Relaxed crystal structures

CsBiWO6 (Imma), relaxed in r2SCAN+U:
{"group": "Imma", "cell": {"a": 7.405, "b": 7.509, "c": 10.607}, "sites": [["Cs", "4e", 0, 0.25, 0.6183], ["Bi", "4a", 0, 0, 0], ["W", "4c", 0.25, 0.25, 0.25], ["O", "4e", 0, 0.25, 0.9158], ["O", "4e", 0, 0.25, 0.2965], ["O", "16j", 0.2045, 0.0695, 0.1282]]}

CsTlW2O8 (P-3), relaxed in r2SCAN+U:
{"group": "P-3", "cell": {"a": 5.731, "c": 8.457}, "sites": [["Cs", "1b", 0, 0, 0.5], ["Tl", "1a", 0, 0, 0], ["W", "2d", "1/3", "2/3", 0.2217], ["O", "2d", "1/3", "2/3", 0.4273], ["O", "6g", 0.2635, 0.3394, 0.1583]]}

Ba2AgWO6 (I4/m), relaxed in r2SCAN+U:
{"group": "I4/m", "cell": {"a": 5.696, "c": 8.99}, "sites": [["Ba", "4d", 0, 0.5, 0.25], ["W", "2a", 0, 0, 0], ["Ag", "2b", 0, 0, 0.5], ["O", "4e", 0, 0, 0.2129], ["O", "8h", 0.279, 0.1909, 0]]}

LiBa4NiW2O12 (C2/m), relaxed in r2SCAN+U:
{"group": "C2/m", "cell": {"a": 10.043, "b": 5.637, "c": 10.048, "beta": 111.36}, "sites": [["Li", "2a", 0, 0, 0], ["Ba", "4i", 0.1261, 0, 0.375], ["Ba", "4i", 0.3764, 0, 0.1251], ["Ni", "2d", 0, 0.5, 0.5], ["W", "4i", 0.2484, 0, 0.7505], ["O", "4i", 0.128, 0, 0.8578], ["O", "4i", 0.3595, 0, 0.6281], ["O", "8j", 0.12, 0.2518, 0.6223], ["O", "8j", 0.1378, 0.2631, 0.1358]]}

K6FeW2O12 (C2/m), relaxed in r2SCAN+U:
{"group": "C2/m", "cell": {"a": 12.276, "b": 17.911, "c": 7.492, "beta": 115.44}, "sites": [["K", "4i", 0.5116, 0, 0.2369], ["K", "8j", 0.5129, 0.3381, 0.2373], ["K", "4i", 0.8439, 0, 0.2364], ["K", "8j", 0.844, 0.3375, 0.2585], ["Fe", "4i", 0.1765, 0, 0.2303], ["W", "8j", 0.1755, 0.3322, 0.2214], ["O", "4i", 0.3228, 0, 0.3735], ["O", "4i", 0.0962, 0, 0.3585], ["O", "8j", 0.1442, 0.0745, 0.0891], ["O", "8j", 0.3335, 0.3329, 0.3785], ["O", "8j", 0.0866, 0.3348, 0.357], ["O", "8j", 0.1417, 0.25, 0.0742], ["O", "8j", 0.1421, 0.4123, 0.0661]]}

K6FeW2O12 (C2/m), relaxed in r2SCANh:
{"group": "C2/m", "cell": {"a": 12.252, "b": 17.885, "c": 7.48, "beta": 115.47}, "sites": [["K", "4i", 0.5118, 0, 0.2372], ["K", "8j", 0.5129, 0.3381, 0.2371], ["K", "4i", 0.844, 0, 0.2372], ["K", "8j", 0.8439, 0.3375, 0.2583], ["Fe", "4i", 0.1763, 0, 0.2297], ["W", "8j", 0.1754, 0.3323, 0.2214], ["O", "4i", 0.3218, 0, 0.3728], ["O", "4i", 0.0963, 0, 0.357], ["O", "8j", 0.1442, 0.0741, 0.0894], ["O", "8j", 0.3331, 0.3329, 0.3783], ["O", "8j", 0.0867, 0.3349, 0.3568], ["O", "8j", 0.1417, 0.2502, 0.0746], ["O", "8j", 0.1421, 0.4122, 0.0665]]}

LiAg3W2O8 (Pnnm), relaxed in r2SCAN+U:
{"group": "Pnnm", "cell": {"a": 10.285, "b": 5.936, "c": 11.767}, "sites": [["W", "4g", 0.2718, 0.4868, 0], ["W", "4f", 0, 0.5, 0.1509], ["Ag", "8h", 0.2398, -0.0037, 0.1645], ["Ag", "2a", 0, 0, 0], ["Ag", "2d", 0, 0.5, 0.5], ["Li", "4e", 0, 0, 0.3275], ["O", "8h", 0.1539, 0.6649, 0.1147], ["O", "8h", 0.0642, 0.2863, 0.241], ["O", "4g", 0.3879, 0.7084, 0], ["O", "4g", 0.0851, 0.3359, 0], ["O", "8h", 0.3316, 0.326, 0.1191]]}

Rb8MnW3O16 (Pm), relaxed in r2SCAN+U:
{"group": "Pm", "cell": {"a": 8.094, "b": 6.286, "c": 11.073, "beta": 90.13}, "sites": [["Rb", "1a", 0.668, 0, 0.415], ["Rb", "1a", 0.1744, 0, 0.086], ["Rb", "1b", 0.339, 0.5, 0.5634], ["Rb", "1b", 0.8493, 0.5, 0.9158], ["Rb", "1a", 1.0114, 0, 0.6949], ["Rb", "1a", 0.5036, 0, 0.7838], ["Rb", "1b", 0.0181, 0.5, 0.2885], ["Rb", "1b", 0.5149, 0.5, 0.2031], ["Mn", "1a", 0.2329, 0, 0.4123], ["W", "1a", 0.729, 0, 0.0728], ["W", "1b", 0.7863, 0.5, 0.5722], ["W", "1b", 0.2927, 0.5, 0.9153], ["O", "1a", 0.0313, 0, 0.4203], ["O", "1a", 0.3105, 0, 0.5501], ["O", "2c", 0.3006, 0.2118, 0.3406], ["O", "1a", 0.5095, 0, 0.0677], ["O", "1a", 0.8135, 0, 0.9241], ["O", "2c", 0.8012, 0.2308, 0.15], ["O", "1b", 1.0052, 0.5, 0.5669], ["O", "1b", 0.7021, 0.5, 0.4229], ["O", "2c", 0.7151, 0.2678, 0.6479], ["O", "1b", 0.5119, 0.5, 0.9248], ["O", "1b", 0.2046, 0.5, 0.0633], ["O", "2c", 0.2222, 0.2697, 0.8372]]}

Rb6MnW2O12 (C2/m), relaxed in r2SCAN+U:
{"group": "C2/m", "cell": {"a": 12.783, "b": 18.511, "c": 7.83, "beta": 115.68}, "sites": [["Rb", "4i", 0.5138, 0, 0.2407], ["Rb", "8j", 0.5142, 0.3376, 0.2391], ["Rb", "4i", 0.845, 0, 0.2426], ["Rb", "8j", 0.8432, 0.3371, 0.2594], ["Mn", "4i", 0.1756, 0, 0.226], ["W", "8j", 0.1743, 0.3327, 0.2189], ["O", "4i", 0.3167, 0, 0.3609], ["O", "4i", 0.0985, 0, 0.3481], ["O", "8j", 0.144, 0.0727, 0.0927], ["O", "8j", 0.3265, 0.333, 0.3704], ["O", "8j", 0.0897, 0.3346, 0.3499], ["O", "8j", 0.1414, 0.2534, 0.0765], ["O", "8j", 0.1423, 0.4107, 0.0715]]}

Cs3KW2O8 (P-3m1), relaxed in r2SCAN+U:
{"group": "P-3m1", "cell": {"a": 6.514, "c": 8.394}, "sites": [["K", "1a", 0, 0, 0], ["Cs", "1b", 0, 0, 0.5], ["Cs", "2d", "1/3", "2/3", 0.8362], ["W", "2d", "1/3", "2/3", 0.2838], ["O", "2d", "1/3", "2/3", 0.4947], ["O", "6i", 0.1852, 0.8148, 0.2082]]}

Cs9K3Fe2W4O24 (P-3m1), relaxed in r2SCAN+U:
{"group": "P-3m1", "cell": {"a": 6.438, "c": 25.03}, "sites": [["K", "1a", 0, 0, 0], ["K", "2c", 0, 0, 0.3344], ["Cs", "1b", 0, 0, 0.5], ["Cs", "2c", 0, 0, 0.1682], ["Cs", "2d", "1/3", "2/3", 0.283], ["Cs", "2d", "1/3", "2/3", 0.6053], ["Cs", "2d", "1/3", "2/3", 0.945], ["W", "2d", "1/3", "2/3", 0.0962], ["Fe", "2d", "1/3", "2/3", 0.4255], ["W", "2d", "1/3", "2/3", 0.7589], ["O", "2d", "1/3", "2/3", 0.1669], ["O", "2d", "1/3", "2/3", 0.4903], ["O", "2d", "1/3", "2/3", 0.8297], ["O", "6i", 0.1837, 0.8163, 0.0706], ["O", "6i", 0.1946, 0.8054, 0.4023], ["O", "6i", 0.1838, 0.8162, 0.7334]]}

Cs9K3Mn2W4O24 (P-1), relaxed in r2SCAN+U:
{"group": "P-1", "cell": {"a": 8.351, "b": 11.143, "c": 11.155, "alpha": 119.9, "beta": 90.14, "gamma": 90.2}, "sites": [["Cs", "1a", 0, 0, 0], ["Cs", "2i", 0.0029, 0.3447, 0.6587], ["Cs", "2i", 0.3293, 0.3399, 0.3393], ["Cs", "2i", 0.3372, 0.6666, 0.9936], ["Cs", "2i", 0.3368, 0.9907, 0.6658], ["K", "1d", 0.5, 0, 0], ["K", "2i", 0.498, 0.6662, 0.3333], ["Mn", "2i", 0.2295, 0.666, 0.6671], ["W", "2i", 0.2146, 0.3318, 0.9968], ["W", "2i", 0.2147, 0.9983, 0.3331], ["O", "2i", 0.0033, 0.0028, 0.3328], ["O", "2i", 0.003, 0.329, 0.9936], ["O", "2i", 0.0353, 0.6574, 0.6655], ["O", "2i", 0.2861, 0.8489, 0.3361], ["O", "2i", 0.2874, 0.4806, 0.1497], ["O", "2i", 0.2905, 0.1817, 0.9962], ["O", "2i", 0.2921, 0.9962, 0.1827], ["O", "2i", 0.2928, 0.149, 0.4813], ["O", "2i", 0.2928, 0.336, 0.85], ["O", "2i", 0.2984, 0.6675, 0.5295], ["O", "2i", 0.2989, 0.8052, 0.8044], ["O", "2i", 0.3022, 0.5279, 0.6667]]}

Cs9K3Mn2W4O24 (P1), relaxed in r2SCAN+U:
{"group": "P1", "cell": {"a": 7.769, "b": 11.441, "c": 11.772, "alpha": 111.73, "beta": 104.35, "gamma": 100.38}, "sites": [["Cs", "1a", 0, 0, 0], ["Cs", "1a", 0.001, 0.3366, 0.6605], ["Cs", "1a", 0.003, 0.6546, 0.3341], ["Cs", "1a", 0.4884, 0.3354, 0.6723], ["Cs", "1a", 0.4908, 0.9964, 0.0109], ["Cs", "1a", 0.4936, 0.6612, 0.3518], ["Cs", "1a", 0.5064, 0.3295, 0.3418], ["Cs", "1a", 0.5181, 0.6631, 0.0014], ["Cs", "1a", 0.5199, 0.9938, 0.6755], ["K", "1a", 0.0321, 0.6779, 0.6704], ["K", "1a", 0.9981, 0.0104, 0.3326], ["K", "1a", 0.999, 0.3377, 0.0006], ["Mn", "1a", 0.0134, 0.3273, 0.3386], ["Mn", "1a", 0.4786, 0.6633, 0.6735], ["W", "1a", 0.0248, 0.6636, 0.0081], ["W", "1a", 0.0272, 0.003, 0.6718], ["W", "1a", 0.4753, 0.328, 0.0049], ["W", "1a", 0.4745, 0.9921, 0.3383], ["O", "1a", 0.1223, 0.4008, 0.2686], ["O", "1a", 0.1437, 0.7421, 0.9311], ["O", "1a", 0.1485, 0.0861, 0.5997], ["O", "1a", 0.1569, 0.2806, 0.4288], ["O", "1a", 0.1788, 0.6112, 0.1047], ["O", "1a", 0.1795, 0.9485, 0.7676], ["O", "1a", 0.3253, 0.0372, 0.2309], ["O", "1a", 0.3291, 0.2311, 0.0532], ["O", "1a", 0.3321, 0.37, 0.8917], ["O", "1a", 0.3351, 0.8903, 0.3856], ["O", "1a", 0.3444, 0.7057, 0.5733], ["O", "1a", 0.3445, 0.5709, 0.7158], ["O", "1a", 0.6023, 0.5816, 0.5993], ["O", "1a", 0.6118, 0.7971, 0.806], ["O", "1a", 0.6131, 0.9068, 0.2591], ["O", "1a", 0.6157, 0.2376, 0.9333], ["O", "1a", 0.6187, 0.4767, 0.145], ["O", "1a", 0.6197, 0.139, 0.4801], ["O", "1a", 0.8442, 0.5182, 0.8876], ["O", "1a", 0.8466, 0.1928, 0.2284], ["O", "1a", 0.8494, 0.859, 0.5465], ["O", "1a", 0.9286, 0.4325, 0.4301], ["O", "1a", 0.9297, 0.1105, 0.7722], ["O", "1a", 0.9307, 0.7751, 0.1074]]}
